Relaxed crystal structures

Sb3AsTe6 (R3m), relaxed in r2SCANh:
{"group": "R3m", "cell": {"a": 4.231, "c": 63.148}, "sites": [["Te", "3a", 0, 0, 0], ["Sb", "3a", 0, 0, 0.6937], ["Te", "3a", 0, 0, 0.3923], ["Sb", "3a", 0, 0, 0.0908], ["Te", "3a", 0, 0, 0.7845], ["Te", "3a", 0, 0, 0.5038], ["Sb", "3a", 0, 0, 0.1978], ["Te", "3a", 0, 0, 0.8962], ["As", "3a", 0, 0, 0.5912], ["Te", "3a", 0, 0, 0.2814]]}

Sb3AsTe6 (P21/m), relaxed in r2SCANh:
{"group": "P2_1/m", "cell": {"a": 13.443, "b": 4.198, "c": 13.486, "beta": 112.39}, "sites": [["Sb", "2e", 0.0726, 0.25, 0.3171], ["Sb", "2e", 0.4138, 0.25, 0.8608], ["Sb", "2e", 0.6418, 0.25, 0.5639], ["As", "2e", 0.8047, 0.25, 0.0415], ["Te", "2e", 0.0545, 0.25, 0.9122], ["Te", "2e", 0.2525, 0.25, 0.2598], ["Te", "2e", 0.4028, 0.25, 0.0656], ["Te", "2e", 0.4462, 0.25, 0.6117], ["Te", "2e", 0.7662, 0.25, 0.217], ["Te", "2e", 0.8629, 0.25, 0.5254]]}

La2SbTe3 (P4/nmm), relaxed in r2SCAN+rVV10:
{"group": "P4/nmm", "origin": 2, "cell": {"a": 4.469, "c": 18.903}, "sites": [["La", "2c", 0.25, 0.25, 0.1399], ["La", "2c", 0.25, 0.25, 0.6365], ["Sb", "2a", 0.75, 0.25, 0], ["Te", "2b", 0.75, 0.25, 0.5], ["Te", "2c", 0.25, 0.25, 0.3183], ["Te", "2c", 0.25, 0.25, 0.8118]]}

La2SbTe3 (P-4m2), relaxed in r2SCAN+rVV10:
{"group": "P-4m2", "cell": {"a": 4.463, "c": 9.468}, "sites": [["Sb", "1a", 0, 0, 0], ["Te", "1b", 0.5, 0.5, 0], ["La", "2g", 0, 0.5, 0.2764], ["Te", "2g", 0, 0.5, 0.6303]]}
